Relaxed surfaces of Bi2Nb3S6 (P63/mcm)

Miller indices refer to the conventional cell with roughly a = 5.8 Å, c = 17.4 Å. A slab's termination, or an adsorbate's site, needn't be the most stable one. Unless it was free, the lattice is the bulk crystal's, which may come from another functional.

A (0001) slab (4 Bi, 6 Nb and 12 S atoms), relaxed in RPBE with the first 11 atoms held:
22
Lattice="5.8349 0 0 -2.9174 5.0531 0 0 0 29.6299" pbc="T T F"
S 2.917 1.684 10.525
S 0 3.369 10.525
S 0 0 10.573
Bi 2.917 1.684 13.401
Bi 0 3.369 13.401
S 0 0 16.229
S 2.917 1.684 16.277
S 0 3.369 16.277
Nb 1.905 0 17.82
Nb -0.953 1.65 17.82
Nb 1.965 3.403 17.82
S 0 0 7.402
S 2.917 1.684 7.441
S 0 3.369 7.441
Nb 3.918 0 8.97
Nb 0.958 1.66 8.97
Nb -1.959 3.393 8.97
S 2.917 1.684 19.337
S 0 3.369 19.337
S 0 0 19.411
Bi 2.917 1.684 22.049
Bi 0 3.369 22.049

A (0001) slab with N added as an adsorbate (4 Bi, 1 N, 6 Nb and 12 S atoms), relaxed in RPBE with the first 17 atoms held:
23
Lattice="5.8349 0 0 -2.9174 5.0531 0 0 0 29.6299" pbc="T T F"
S 0 0 6.152
S 2.917 1.684 6.191
S 0 3.369 6.191
Nb 3.918 0 7.72
Nb 0.958 1.66 7.72
Nb -1.959 3.393 7.72
S 0 0 9.323
S 2.917 1.684 9.275
S 0 3.369 9.275
Bi 2.917 1.684 12.151
Bi 0 3.369 12.151
S 0 0 14.979
S 2.917 1.684 15.027
S 0 3.369 15.027
Nb 1.905 0 16.57
Nb -0.953 1.65 16.57
Nb 1.965 3.403 16.57
S 2.922 1.684 18.1
S 0.005 3.37 18.1
S 0.011 0 18.17
Bi 2.798 1.87 20.859
Bi -0.12 3.183 20.859
N 3.016 0 21.743
